Relaxed structures: amorphous SiO2/HfO2 with an oxide layer of 50% Be and 50% Sc

Each slab has the added oxide between SiO2 below and HfO2 above. Learned potentials melted, quenched and relaxed it. DFT then relaxed only its middle, for up to 12 steps.

A slab (Be4Hf24O106Sc4Si24), relaxed in r2SCAN:
162
Lattice="10.5 0 0 0 10.5 0 0 0 28" pbc="T T F"
O 5.556 5.339 5.291
O 2.915 6.08 5.318
O 3.831 10.454 5.331
O 4.749 7.971 5.412
O 6.627 9.704 5.435
O 1.243 9.675 5.566
O 7.293 3.114 5.843
Si 4.431 6.442 5.797
O 9.223 9.119 5.834
Si 5.069 9.499 5.871
O 1.045 4.351 5.952
O 0.517 7.113 5.95
Si 2.395 0.167 6.129
O 1.891 1.73 6.184
Si 1.555 5.878 6.208
O 9.864 2.401 6.255
Si 6.113 4.17 6.29
Si 0.204 8.68 6.342
Si 7.862 9.688 6.511
Si 0.844 2.901 6.688
Si 8.362 2.306 6.821
O 4.822 3.277 6.762
O 8.015 0.734 7
O 4.457 6.346 7.411
O 5.171 9.845 7.47
O 6.718 4.893 7.629
O 2.683 10.059 7.616
O 7.599 8.615 7.726
O 1.917 5.953 7.789
O 0.293 8.938 7.949
Si 4.509 2.993 8.342
O 8.348 3.036 8.292
O 0.941 3.118 8.302
O 3.85 1.557 8.541
Si 3.371 5.82 8.474
Si 4.021 10.445 8.451
Si 7.117 3.914 8.872
O 3.652 4.265 8.891
O 5.87 2.967 9.221
Si 7.535 8.567 9.363
Si 0.114 8.76 9.537
O 3.289 6.686 9.802
Si 0.799 3.424 9.913
O 9.04 8.727 9.892
O 4.104 9.811 9.938
O 7.684 4.883 10.028
O 6.829 7.257 10.027
O 0.75 7.401 10.088
O 6.715 9.784 10.09
O 0.74 10.075 10.248
O 1.465 4.839 10.373
O 9.829 3.405 10.488
Si 1.904 6.392 10.638
O 1.481 2.098 10.661
Si 7.326 6.073 11.04
Si 5.373 9.965 10.957
Be 8.986 2.406 11.181
Si 0.709 0.811 11.282
O 7.526 2.496 11.431
O 5.278 1.006 11.49
O 9.679 1.124 11.832
O 8.491 6.797 11.976
O 6.293 5.405 12.1
O 2.3 6.74 12.104
Si 6.45 1.783 12.326
O 5.059 9.182 12.349
O 1.497 0.398 12.639
Sc 3.348 10.128 13.014
Be 8.91 0.375 13.131
O 5.599 2.928 13.11
Si 8.536 7.813 13.246
O 9.339 9.244 13.157
O 7.235 0.619 13.271
Si 6.17 4.42 13.39
Be 2.103 7.234 13.449
O 7.085 8.001 13.928
O 2.294 8.71 13.893
O 7.578 4.188 14.192
O 1.456 6.281 14.417
Sc 6.174 9.694 14.385
Sc 0.664 9.832 14.413
O 4.445 0.334 14.487
O 9.676 0.902 14.543
O 5.221 5.165 14.457
O 9.424 7.054 14.451
O 10.13 4.318 14.606
Sc 0.654 2.422 14.8
Si 0.032 5.867 14.837
O 1.861 0.851 15.133
Be 6.013 6 15.426
Hf 8.396 3.995 15.944
O 7.472 6.052 16.147
O 7.436 2.206 16.189
O 1.948 3.235 16.171
O 7.656 9.519 16.218
Hf 3.569 0.597 16.347
O 10.241 9.387 16.35
O 5.024 9.265 16.364
O 9.972 2.529 16.509
O 10.19 6.04 16.466
O 4.586 2.481 16.573
O 5.013 6.155 16.629
O 2.473 9.325 16.562
Hf 8.859 0.724 16.653
O 2.51 6.043 16.693
Hf 8.847 7.751 16.68
Hf 3.552 4.293 16.868
Hf 3.57 7.731 17.061
O 7.381 4.143 17.813
O 2.095 0.915 17.912
Hf 6.161 2.384 17.897
Hf 0.95 2.65 17.998
Hf 6.265 9.503 17.983
Hf 1.044 9.566 18.011
Hf 6.393 5.905 18.082
Hf 1.007 5.955 18.101
O 7.429 7.722 18.117
O 7.411 0.708 18.171
O 4.871 0.61 18.329
O 10.088 0.678 18.372
O 2.278 4.212 18.429
O 10.068 7.74 18.375
O 4.939 4.274 18.454
O 10.222 4.306 18.51
O 2.112 7.774 18.463
O 4.905 7.809 18.552
O 0.781 2.493 20.124
O 6.031 2.493 20.122
O 0.783 5.993 20.126
O 6.033 5.994 20.124
O 0.786 9.488 20.129
O 6.033 9.491 20.125
O 3.505 2.501 20.318
O 8.754 2.492 20.316
O 3.503 6.003 20.32
O 8.755 5.996 20.32
O 3.505 9.498 20.319
O 8.757 9.492 20.319
Hf 4.62 0.749 20.605
Hf 9.871 0.743 20.607
Hf 9.87 4.244 20.607
Hf 4.62 4.252 20.606
Hf 4.622 7.75 20.608
Hf 9.874 7.744 20.611
Hf 2.034 2.499 21.708
Hf 7.282 2.492 21.706
Hf 2.034 5.999 21.712
Hf 7.285 5.993 21.709
Hf 2.037 9.497 21.713
Hf 7.286 9.492 21.709
O 0.739 0.749 22.081
O 5.987 0.747 22.08
O 8.43 0.743 22.131
O 3.181 0.75 22.13
O 0.738 4.249 22.082
O 5.989 4.247 22.08
O 8.43 4.241 22.13
O 3.181 4.251 22.132
O 0.743 7.744 22.087
O 5.993 7.745 22.082
O 8.435 7.745 22.137
O 3.186 7.751 22.139

A slab (Be4Hf24O106Sc4Si24), relaxed in r2SCAN:
162
Lattice="10.5 0 0 0 10.5 0 0 0 28" pbc="T T F"
O 7.792 6.409 5.264
O 9.318 0.576 5.378
O 6.5 4.325 5.417
O 5.131 6.697 5.372
O 0.735 9.336 5.402
O 4.4 3.028 5.454
O 9.634 3.344 5.548
O 1.735 3.892 5.639
O 7.236 1.981 5.703
O 2.828 7.731 5.661
Si 6.416 5.857 5.838
O 10.344 5.91 5.755
Si 8.843 1.992 6.038
Si 5.953 2.95 6.019
O 9.013 8.357 6.017
Si 9.833 9.723 6.114
Si 0.259 4.372 6.158
Si 9.035 6.769 6.219
Si 2.049 9.017 6.259
Si 3.193 3.701 6.367
O 2.794 10.474 6.366
Si 3.943 6.858 6.474
O 3.531 5.275 6.848
O 3.059 2.506 7.489
O 6.294 5.914 7.468
O 9.304 1.963 7.607
O 5.747 2.725 7.608
Si 2.815 0.906 7.719
O 4.352 7.884 7.711
O 1.593 8.544 7.741
O 9.842 10.011 7.714
O 0.318 4.396 7.786
O 8.743 6.346 7.792
Si 10.226 0.905 8.441
O 1.346 0.961 8.41
O 3.918 0.04 8.604
Si 7.461 5.685 8.57
O 7.516 4.09 8.887
Si 4.378 8.996 8.899
O 1.758 6.257 9.036
Si 6.283 3.049 9.099
Si 0.557 5.168 9.236
Si 1.819 7.879 9.204
O 5.923 8.921 9.372
O 6.536 1.597 9.764
O 9.717 0.811 9.932
O 6.939 6.47 9.883
O 3.219 8.375 9.886
O 9.862 6.05 9.976
O 8.485 8.439 10.115
O 5.4 3.86 10.204
O 0.628 8.331 10.197
Si 6.915 8.042 10.298
O 0.911 4.114 10.435
Si 9.764 7.567 10.612
Si 6.206 1.006 11.261
Si 9.099 1.008 11.378
O 8.893 2.605 11.515
O 5.066 10.431 11.451
O 7.655 0.333 11.682
Si 5.734 3.875 11.816
O 6.44 8.234 11.838
Si 0.875 3.994 12.065
O 5.884 2.29 12.224
O 9.642 7.483 12.227
O 7.221 4.483 12.288
Be 5.178 9.166 12.254
O 10.129 0.386 12.442
O 1.277 2.481 12.427
O 4.584 4.651 12.545
Si 8.507 3.58 12.747
O 9.931 4.472 12.808
O 1.837 5.131 12.789
O 2.164 0.033 13.195
Si 0.942 1.04 13.171
Be 3.388 5.181 13.239
Sc 7.907 8.102 13.47
O 4.298 8.982 13.566
Be 2.701 9.194 13.607
Sc 0.442 6.67 13.671
O 8.194 2.724 14.079
O 6.289 7.306 14.242
O 1.817 8.029 14.243
O 7.273 9.787 14.476
O 0.458 1.402 14.66
O 3.644 5.593 14.717
O 9.183 7.088 14.706
Hf 7.42 1.248 15.249
Hf 5.431 9.073 15.226
Sc 5.749 5.936 15.487
O 5.474 0.735 15.601
O 0.827 5.877 15.591
O 3.139 2.572 15.654
Hf 2.538 4.575 16.025
Hf 1.571 1.356 16.268
Sc 1.934 7.9 16.296
O 7.53 5.402 16.39
Hf 9.545 6.25 16.497
O 1.193 9.815 16.451
O 0.849 3.374 16.564
O 5.859 7.582 16.602
O 3.754 8.996 16.555
O 6.765 2.775 16.691
O 8.325 0.612 16.818
O 4.385 4.247 16.916
Hf 4.759 2.135 17.027
O 10.398 7.786 17.364
O 2.761 6.078 17.481
O 3.196 1.008 17.675
O 0.383 1.223 17.964
Hf 7.266 4.227 18.03
O 9.381 4.852 18.03
Be 5.801 7.289 18.09
Hf 0.253 9.651 18.237
O 5.686 0.513 18.295
Hf 0.172 3.231 18.387
Hf 3.906 9.772 18.421
O 5.818 5.792 18.516
Hf 7.649 0.68 18.683
Hf 3.934 5.023 18.763
O 8.621 2.658 18.879
O 5.395 3.289 18.926
O 2.045 8.941 18.907
O 2.078 3.685 18.96
O 5.318 8.41 18.976
O 8.879 9.631 18.997
O 0.214 1.676 20.581
O 3.711 1.677 20.581
O 7.212 1.678 20.583
O 0.214 6.928 20.573
O 3.714 6.929 20.573
O 7.215 6.929 20.575
O 0.214 4.203 20.771
O 3.711 4.203 20.768
O 7.213 4.205 20.771
O 0.213 9.455 20.771
O 3.719 9.456 20.77
O 7.217 9.457 20.767
Hf 1.962 3.086 21.063
Hf 5.461 3.089 21.061
Hf 8.962 3.088 21.062
Hf 1.966 8.34 21.054
Hf 5.467 8.34 21.054
Hf 8.964 8.34 21.057
Hf 0.214 0.423 22.165
Hf 3.716 0.424 22.164
Hf 7.216 0.424 22.164
Hf 0.215 5.676 22.158
Hf 3.713 5.676 22.157
Hf 7.214 5.677 22.158
O 1.962 1.716 22.539
O 5.459 1.721 22.537
O 8.966 1.719 22.537
O 1.962 6.969 22.526
O 5.464 6.972 22.528
O 8.966 6.97 22.53
O 1.964 4.526 22.588
O 5.462 4.531 22.583
O 8.963 4.529 22.586
O 1.967 9.774 22.584
O 5.469 9.777 22.586
O 8.962 9.775 22.589

A slab (Be4Hf24O106Sc4Si24), relaxed in r2SCAN:
162
Lattice="10.5 0 0 0 10.5 0 0 0 28" pbc="T T F"
O 3.676 7.601 5.243
O 3.082 10.198 5.377
O 2.122 2.226 5.54
O 2.661 4.949 5.533
O 5.307 5.463 5.458
O 0.123 4.007 5.735
O 5.762 9.239 5.75
Si 3.829 6.07 5.84
Si 4.127 9.036 5.922
O 0.396 0.261 5.968
O 7.866 4.524 5.992
O 7.292 7.121 5.983
O 8.358 9.813 6.047
Si 1.979 0.696 6.115
O 8.884 2.026 6.093
Si 1.704 3.715 6.096
Si 6.698 5.622 6.339
Si 9.169 3.607 6.417
Si 7.172 8.71 6.416
Si 9.377 0.523 6.545
O 3.804 6.419 7.423
O 4.008 9.13 7.539
O 2.336 0.606 7.71
O 1.901 3.538 7.699
O 6.119 5.39 7.891
O 9.402 3.874 8.002
O 7.287 8.563 8.05
O 9.405 0.626 8.172
O 8.967 6.445 8.286
Si 3.455 10.267 8.534
Si 4.685 5.792 8.614
Si 9.754 5.168 8.907
O 0.86 5.498 8.959
Si 8.414 7.812 8.96
O 4.608 0.813 9.057
Si 2.071 4.349 9.072
O 3.658 4.732 9.286
O 9.604 8.81 9.375
O 4.817 7.109 9.647
Si 9.634 10.423 9.628
O 3.012 9.275 9.752
O 7.604 7.122 10.225
O 1.831 3.316 10.295
O 9.174 5.027 10.421
O 0.504 0.271 10.478
Si 4.189 8.381 10.514
O 8.402 0.311 10.598
Si 4.954 0.789 10.636
O 6.078 1.934 10.834
O 5.172 9.679 10.973
Si 7.875 5.765 11.1
O 3.633 1.45 11.347
O 6.736 4.568 11.281
Si 2.595 2.672 11.565
O 3.495 7.692 11.793
Si 6.689 3.033 11.885
Si 0.779 0.463 12.096
Si 8.379 0.894 12.123
O 8.236 2.534 12.068
O 3.39 3.882 12.326
O 1.446 1.926 12.439
O 8.104 6.408 12.551
O 9.813 0.487 12.787
O 1.742 9.874 12.837
O 7.176 0.373 13.026
O 5.864 2.837 13.285
Hf 2.378 7.963 13.375
Si 3.634 4.694 13.723
O 2.436 5.755 13.9
O 0.556 7.284 13.938
Be 4.533 2.383 13.963
O 4.912 5.662 13.985
Si 8.431 6.281 14.112
O 9.526 5.078 14.215
O 4.417 0.967 14.465
Be 10.092 8.323 14.547
Hf 6.691 1.151 14.814
O 3.757 3.473 14.784
Be 9.355 3.546 14.818
O 8.63 7.756 14.775
O 3.406 8.801 14.777
Sc 2.573 0.176 14.975
O 7.269 5.562 14.965
O 8.066 2.644 15.085
O 0.416 3.426 15.091
Hf 0.824 5.473 15.181
O 0.269 9.549 15.154
Si 5.764 5.87 15.345
O 7.964 10.333 15.566
Be 9.598 10.394 15.793
O 5.659 7.328 16.05
O 5.795 2.151 16.549
O 10.264 6.5 16.511
O 9.991 1.21 16.587
O 2.377 1.841 16.599
O 5.473 4.822 16.584
O 2.149 4.503 16.746
O 2.376 7.144 16.721
O 5.686 9.764 16.743
Hf 7.443 8.685 16.795
O 2.417 9.796 16.812
Hf 4.006 3.126 17.007
O 9.352 4.086 17.021
Hf 4.018 8.472 16.983
Hf 0.605 2.928 17.122
Sc 7.563 3.141 17.12
Sc 0.732 8.36 17.214
O 9.373 9.214 17.172
O 7.625 6.865 17.905
O 7.754 1.611 18.315
Hf 9.48 5.714 18.274
Hf 2.326 5.832 18.348
Hf 9.416 0.387 18.386
Hf 2.391 0.563 18.415
Sc 5.873 0.573 18.364
Hf 5.899 5.822 18.421
O 4.243 6.973 18.407
O 4.099 1.726 18.471
O 0.655 1.684 18.738
O 4.093 4.393 18.7
O 7.472 9.587 18.709
O 0.651 4.387 18.778
O 7.44 4.433 18.77
O 0.63 6.934 18.752
O 4.019 9.608 18.771
O 0.725 9.657 18.822
O 5.854 0.276 20.446
O 9.345 0.275 20.449
O 2.354 0.273 20.452
O 2.356 5.525 20.456
O 5.858 5.528 20.458
O 9.347 5.526 20.46
O 2.358 2.996 20.645
O 9.353 3 20.648
O 2.357 8.246 20.648
O 9.356 8.246 20.648
O 5.855 2.999 20.65
O 5.859 8.246 20.651
Hf 0.606 4.113 20.937
Hf 4.107 4.112 20.939
Hf 7.604 4.116 20.942
Hf 0.605 9.361 20.933
Hf 4.109 9.36 20.932
Hf 7.606 9.362 20.932
Hf 2.356 1.523 22.035
Hf 5.854 1.522 22.035
Hf 9.352 1.525 22.034
Hf 2.357 6.776 22.04
Hf 5.858 6.775 22.045
Hf 9.355 6.776 22.044
O 0.598 0.228 22.405
O 4.108 0.226 22.405
O 7.601 0.229 22.406
O 0.607 5.479 22.412
O 4.106 5.478 22.414
O 7.603 5.479 22.422
O 0.607 2.669 22.457
O 4.103 2.668 22.464
O 7.604 2.671 22.464
O 0.607 7.922 22.462
O 4.107 7.92 22.462
O 7.609 7.924 22.466

A slab (Be4Hf24O106Sc4Si24), relaxed in r2SCAN:
162
Lattice="10.5 0 0 0 10.5 0 0 0 28" pbc="T T F"
O 2.317 4.683 5.1
O 4.77 3.497 5.294
O 10.159 4.002 5.263
O 4.715 6.122 5.371
O 7.372 3.883 5.652
Si 3.841 4.795 5.693
O 1.594 2.268 5.874
Si 1.159 3.825 5.889
O 6.919 7.622 5.904
O 6.469 1.469 6.126
O 2.811 0.039 6.246
Si 6.066 3.047 6.177
Si 8.874 3.632 6.214
O 8.157 9.908 6.247
Si 5.41 7.195 6.381
O 4.389 8.449 6.449
O 8.982 2.022 6.508
O 9.612 7.793 6.661
Si 7.846 0.887 6.803
Si 8.081 8.376 6.788
Si 2.26 1.358 7.023
Si 3.17 9.232 7.14
O 3.602 4.779 7.292
O 1.856 8.238 7.306
O 1.033 4.197 7.475
O 8.996 4.578 7.537
O 5.712 3.369 7.749
O 3.384 2.216 7.835
Si 0.318 7.854 7.782
O 5.585 6.609 7.896
O 1.217 0.791 8.126
Si 4.162 3.597 8.234
O 7.567 8.204 8.348
O 7.768 0.681 8.389
Si 10.361 4.846 8.389
O 3.718 9.927 8.516
O 0.245 6.421 8.555
O 10.392 9.069 8.758
Si 6.334 7.419 9.065
Si 0.518 10.488 9.336
O 4.166 3.963 9.779
O 10.112 4.087 9.828
O 5.507 8.575 9.809
O 5.69 0.728 9.903
Si 7.317 0.875 9.937
Si 4.666 9.95 9.854
O 10.142 1.227 9.953
O 6.558 6.256 10.177
O 7.942 2.342 10.433
O 1.407 9.93 10.544
Si 9.547 2.587 10.568
O 3.4 6.475 10.626
Si 3.401 4.845 10.867
O 7.929 10.245 10.908
O 1.958 4.143 11.097
O 3.844 9.933 11.246
Be 0.425 4.55 11.333
O 8.019 7.693 11.621
Si 2.381 0.005 11.719
O 2.384 1.58 11.728
Si 6.821 6.643 11.719
O 10.229 3.083 11.95
Be 2.073 2.933 12.205
Si 3.879 6.66 12.239
Si 8.189 9.239 12.171
O 4.154 5.019 12.321
O 5.42 7.359 12.436
O 0.176 5.6 12.475
O 7.128 5.37 12.608
O 9.721 9.284 12.686
O 2.719 7.346 13.036
O 1.872 9.802 13.113
Sc 0.737 7.794 13.189
O 7.039 9.34 13.278
Be 5.88 8.5 13.613
O 1.981 3.434 13.676
Hf 0.008 4.166 13.894
O 8.501 1.052 14.009
Si 7.095 4.776 14.123
O 8.519 3.966 14.224
O 6.075 3.523 14.402
Be 2.818 9.908 14.393
Sc 10.036 0.02 14.481
O 3.439 0.768 14.553
O 0.25 8.487 14.921
O 0.503 1.774 15.037
O 5.233 8.478 14.975
Hf 2.459 2.225 15.243
Hf 7.552 2.202 15.217
O 0.221 5.496 15.243
O 3.954 6.109 15.241
O 6.767 5.813 15.296
O 2.763 8.767 15.466
Si 3.953 7.649 15.656
O 6.582 0.687 16.206
Sc 5.175 4.788 16.173
O 8.951 2.66 16.564
O 3.916 2.96 16.569
O 9.928 10.298 16.619
Hf 0.878 8.819 16.789
Sc 6.049 9.251 16.822
O 1.871 0.38 16.898
O 6.564 3.406 16.972
O 1.345 3.496 16.99
O 1.956 6.927 16.986
Hf 0.491 5.517 17.177
O 4.472 7.755 17.241
Hf 0.056 1.64 17.344
Hf 5.493 1.777 17.588
O 10.038 7.444 17.634
O 4.72 10.328 17.798
O 9.325 5.05 18.116
O 4.123 5.13 18.086
O 7.122 8.342 18.211
Hf 8.112 3.398 18.461
Hf 2.851 3.537 18.465
Hf 3.162 6.859 18.541
Hf 2.934 0.223 18.598
Hf 8.284 6.833 18.617
O 2.018 8.839 18.811
O 9.524 2.089 18.912
O 1.588 1.802 18.984
O 6.779 1.904 19.047
O 4.05 1.979 18.965
O 1.696 5.317 18.99
O 7.009 5.339 19.026
O 2.855 0.076 20.645
O 2.853 3.578 20.65
O 2.849 7.085 20.648
O 8.106 0.07 20.653
O 8.104 3.575 20.653
O 8.101 7.074 20.652
O 0.329 0.077 20.84
O 5.58 0.076 20.846
O 0.328 3.578 20.841
O 5.58 3.576 20.847
O 0.324 7.079 20.841
O 5.575 7.077 20.844
Hf 1.446 1.827 21.131
Hf 6.695 1.825 21.139
Hf 1.442 5.33 21.132
Hf 6.692 5.328 21.138
Hf 1.444 8.828 21.13
Hf 6.694 8.826 21.137
Hf 4.108 0.075 22.231
Hf 9.363 0.073 22.233
Hf 4.108 3.575 22.234
Hf 9.36 3.575 22.234
Hf 4.105 7.078 22.232
Hf 9.358 7.076 22.234
O 2.817 1.829 22.602
O 8.069 1.828 22.608
O 2.813 5.332 22.603
O 8.067 5.328 22.607
O 2.816 8.832 22.603
O 8.067 8.825 22.61
O 0.009 1.825 22.654
O 5.257 1.825 22.66
O 0.007 5.327 22.657
O 5.254 5.327 22.66
O 0.009 8.827 22.656
O 5.256 8.824 22.659

A slab (Be4Hf24O106Sc4Si24), relaxed in r2SCAN:
162
Lattice="10.5 0 0 0 10.5 0 0 0 28" pbc="T T F"
O 1.498 8.148 5.032
O 9.318 9.075 5.134
O 4.139 8.991 5.162
O 6.758 9.815 5.402
O 3.448 6.298 5.452
Si 2.994 7.885 5.635
Si 0.307 8.926 5.823
O 0.81 10.486 5.926
Si 5.265 9.789 6.088
Si 8.231 9.89 6.06
O 5.073 0.924 6.262
O 8.931 0.849 6.452
O 4.364 3.748 6.493
O 0.397 2.699 6.704
Si 3.603 5.219 6.713
Si 0.012 1.104 6.815
Si 4.455 2.186 7.099
O 2.082 4.79 7.143
O 2.825 8.132 7.243
O 10.45 8.149 7.242
O 2.952 1.601 7.298
O 5.263 8.869 7.465
O 8.076 9.159 7.493
Si 1.056 3.74 7.813
O 4.382 6.175 7.821
O 8.307 6.559 7.913
Si 4.171 7.804 8.101
Si 9.045 8.014 8.071
O 0.596 0.721 8.313
O 5.297 2.321 8.498
Si 2.056 1.378 8.631
O 6.665 4.502 8.614
O 10.365 4.466 8.62
O 1.814 2.921 9.043
Si 7.553 5.79 9.132
Si 5.677 3.549 9.469
O 2.716 0.256 9.606
O 3.994 8.318 9.6
O 9.052 8.234 9.682
O 6.725 6.954 9.916
O 4.277 4.134 10.059
Si 10.143 4.823 10.211
O 8.596 5.242 10.25
O 6.81 9.595 10.25
Si 2.999 9.341 10.375
Si 7.616 8.226 10.522
O 1.759 8.344 10.721
O 6.542 3.012 10.765
O 0.559 6.012 10.865
O 10.371 3.492 11.086
Sc 7 0.631 11.323
O 3.105 6.014 11.406
Si 3.571 4.475 11.504
Si 1.741 6.921 11.519
O 8.872 0.661 11.611
O 4.951 1.57 11.843
O 3.666 9.787 11.755
O 2.331 3.549 12.006
O 7.903 8.008 12.086
Si 5.819 2.926 12.278
Si 0.799 3.08 12.347
O 0.711 1.461 12.54
O 4.824 4.173 12.546
Si 4.487 0.249 12.73
Si 9.898 0.513 12.812
O 6.004 10.113 12.983
O 1.645 7.278 13.104
Be 8.77 8.496 13.201
O 10.043 9.428 13.247
O 6.973 2.471 13.259
O 0.141 3.855 13.619
O 3.758 0.713 14.028
O 4.018 8.32 14.053
O 9.285 0.968 14.267
Si 2.441 7.989 14.349
Hf 5.973 8.66 14.499
O 8.12 8.437 14.644
Sc 7.731 1.953 15.131
Si 10.272 4.374 15.109
O 1.472 9.118 15.085
O 9.384 5.746 15.243
Hf 9.818 9.792 15.547
O 2.551 7.024 15.647
O 5.844 2.489 15.787
O 9.289 3.244 15.841
O 1.228 4.696 15.81
Sc 4.192 1.16 15.857
O 5.683 9.919 15.898
O 2.476 2.174 15.973
O 6.163 7.315 16.089
Be 1.558 6.118 16.291
Hf 8.117 6.775 16.415
O 8.363 0.533 16.59
O 9.45 8.273 16.82
O 7.42 4.83 17.133
Sc 2.033 8.664 17.127
O 0.572 10.258 17.121
O 3.894 4.767 17.283
O 3.614 10.089 17.262
Hf 2.299 3.376 17.389
Hf 5.691 3.67 17.453
O 1.025 6.789 17.604
Hf 5.389 8.649 17.656
O 4.254 2.231 17.92
Hf 8.817 3.387 17.922
O 0.311 3.924 17.934
O 7.352 8.995 17.961
O 3.629 7.671 18.093
O 7.027 2.341 18.23
Be 8.808 8.442 18.317
Hf 7.643 0.407 18.59
O 8.628 6.868 18.647
O 1.913 1.886 18.834
Hf 0.433 0.523 18.931
O 9.316 1.69 18.899
Hf 3.637 0.66 18.966
Hf 0.273 5.617 18.988
Hf 4.081 5.928 18.972
O 5.899 7.039 19.011
O 5.531 10.206 19.2
O 9.266 9.65 19.349
O 5.491 4.477 19.396
O 2.192 4.923 19.407
O 2.071 9.79 19.416
O 9.043 4.558 19.502
Be 7.29 6.502 19.509
O 0.372 0.571 21.057
O 3.857 0.563 21.052
O 7.376 0.566 21.057
O 0.373 5.82 21.052
O 3.873 5.816 21.055
O 7.355 5.819 21.057
O 3.866 3.287 21.238
O 7.361 3.293 21.244
O 0.372 8.543 21.244
O 3.87 8.539 21.246
O 0.367 3.297 21.255
O 7.373 8.543 21.254
Hf 2.12 4.41 21.536
Hf 5.612 4.412 21.54
Hf 9.114 4.408 21.537
Hf 2.12 9.661 21.538
Hf 5.62 9.654 21.536
Hf 9.123 9.662 21.543
Hf 0.368 1.824 22.641
Hf 3.864 1.823 22.633
Hf 7.364 1.826 22.635
Hf 0.372 7.077 22.635
Hf 3.869 7.073 22.639
Hf 7.368 7.072 22.641
O 2.116 0.532 23.013
O 5.614 0.532 22.999
O 9.122 0.534 23.015
O 2.121 5.783 23.007
O 5.614 5.781 23.018
O 9.117 5.783 23.003
O 2.121 2.975 23.064
O 5.611 2.973 23.064
O 9.11 2.973 23.063
O 2.119 8.225 23.065
O 5.618 8.223 23.066
O 9.124 8.223 23.067

A slab (Be4Hf24O106Sc4Si24), relaxed in r2SCAN:
162
Lattice="10.5 0 0 0 10.5 0 0 0 28" pbc="T T F"
O 9.98 6.447 5.099
O 8.835 9.25 5.12
O 1.002 4.284 5.445
O 8.344 1.584 5.527
Si 9.176 7.733 5.738
O 8.813 4.104 5.841
O 4.013 0.08 5.901
O 3.7 4.014 5.863
Si 10.143 5.045 5.94
O 7.734 7.048 5.93
O 5.351 8.254 5.894
Si 8.335 0.041 6.049
O 2.123 1.965 5.966
O 6.27 3.27 6.111
Si 2.203 3.553 6.271
O 1.362 9.98 6.325
Si 7.845 2.907 6.362
O 6.756 10.362 6.388
O 5.545 5.747 6.481
Si 5.262 9.753 6.517
Si 2.582 0.539 6.553
Si 6.294 7.138 6.611
Si 5.084 4.227 6.679
O 10.095 8.07 7.034
O 9.394 0.018 7.304
Si 0.196 9.522 7.39
O 10.331 5.324 7.542
O 1.98 3.914 7.859
O 7.871 2.614 7.977
O 4.989 9.603 8.104
O 2.798 0.661 8.153
O 4.756 4.007 8.249
O 6.611 7.559 8.158
Si 0.583 4.335 8.589
O 10.26 2.956 8.761
O 0.914 9.46 8.839
Si 6.067 8.786 9.057
Si 8.77 2.682 9.274
Si 2.09 10.418 9.398
O 7.379 9.63 9.474
Si 4.559 3.703 9.854
O 0.909 5.095 9.97
O 8.645 1.324 10.071
O 3.251 9.65 10.088
O 8.328 3.883 10.232
O 3.361 2.634 10.251
O 5.382 8.279 10.417
O 4.197 5.105 10.545
O 5.885 3.147 10.632
O 1.443 0.821 10.683
Si 7.976 10.483 10.7
O 3.043 7.337 11.132
Si 3.953 8.655 11.105
Si 2.332 2.118 11.404
Si 7.203 3.721 11.408
O 9.303 9.977 11.499
Si 0.941 4.753 11.561
Be 0.07 0.345 11.681
O 1.111 3.138 11.655
O 6.872 0.359 11.823
Si 3.59 5.967 11.76
O 7.118 5.143 12.121
O 10.105 5.303 12.245
O 2.263 5.268 12.35
O 4.081 9.34 12.51
O 7.898 2.913 12.688
O 3.088 1.681 12.751
O 4.722 6.273 12.873
O 0.012 1.071 12.993
Sc 8.49 0.934 13.283
Sc 5.578 10.103 13.418
Hf 8.659 4.936 13.465
Si 5.739 6.633 14.067
O 7.399 6.596 14.093
O 7.452 9.926 14.066
Si 3.54 1.878 14.36
O 3.779 3.444 14.543
O 9.872 3.581 14.532
O 5.611 8.18 14.569
O 4.88 1 14.69
Sc 0.321 1.856 14.803
O 9.703 5.901 15.09
O 9.616 8.431 15.129
O 2.259 1.312 15.234
O 9.107 1.01 15.258
O 5.365 5.582 15.279
Hf 7.641 8.447 15.282
Be 4.194 4.512 15.468
Be 10.387 4.598 15.542
O 1.594 7.048 15.535
Si 0.025 7.214 15.636
O 0.768 4.557 16.754
O 7.292 9.884 16.832
O 3.752 4.819 16.935
O 0.294 2.039 17.036
O 7.187 7.257 17.024
O 7.268 2.032 17.148
O 0.39 10.057 17.073
O 3.808 10.128 17.088
O 3.893 2.117 17.2
O 3.836 7.373 17.21
Hf 9.075 0.782 17.26
Sc 2.102 6.112 17.316
Hf 5.421 6.228 17.342
O 10.332 7.098 17.316
Hf 2.11 0.784 17.367
Hf 5.506 0.829 17.376
Be 9.227 6.237 18.13
O 8.977 4.701 18.298
Hf 0.394 3.519 18.478
O 5.771 4.593 18.459
Hf 3.784 3.513 18.602
Hf 7.284 8.666 18.624
Hf 0.316 8.757 18.643
Hf 3.765 8.775 18.636
Hf 7.391 3.347 18.662
O 8.995 9.829 18.764
O 5.613 9.897 18.813
O 2.076 4.632 18.895
O 2.053 9.909 18.921
O 2.042 2.118 18.991
O 9.1 2.138 19.024
O 1.971 7.408 19.017
O 5.58 2.098 19.092
O 5.574 7.348 19.1
O 8.902 7.3 19.18
O 0.288 3.275 20.735
O 3.786 3.273 20.738
O 7.291 3.278 20.741
O 0.292 8.524 20.747
O 3.801 8.527 20.746
O 7.297 8.529 20.75
O 0.293 0.75 20.929
O 3.792 0.751 20.936
O 7.293 0.754 20.942
O 0.293 6.003 20.933
O 3.792 6.004 20.933
O 7.292 6.005 20.94
Hf 2.042 1.868 21.22
Hf 5.542 1.869 21.226
Hf 9.044 1.869 21.223
Hf 2.043 7.119 21.228
Hf 5.544 7.121 21.232
Hf 9.044 7.123 21.233
Hf 0.29 4.533 22.318
Hf 3.789 4.534 22.319
Hf 7.291 4.534 22.324
Hf 0.295 9.787 22.325
Hf 3.794 9.785 22.327
Hf 7.294 9.787 22.331
O 2.039 3.244 22.688
O 5.54 3.244 22.694
O 9.041 3.245 22.692
O 2.041 5.683 22.749
O 2.046 8.495 22.697
O 5.544 8.497 22.702
O 9.044 8.496 22.705
O 2.041 0.437 22.751
O 5.541 0.436 22.756
O 9.048 0.438 22.753
O 5.538 5.683 22.755
O 9.043 5.684 22.753
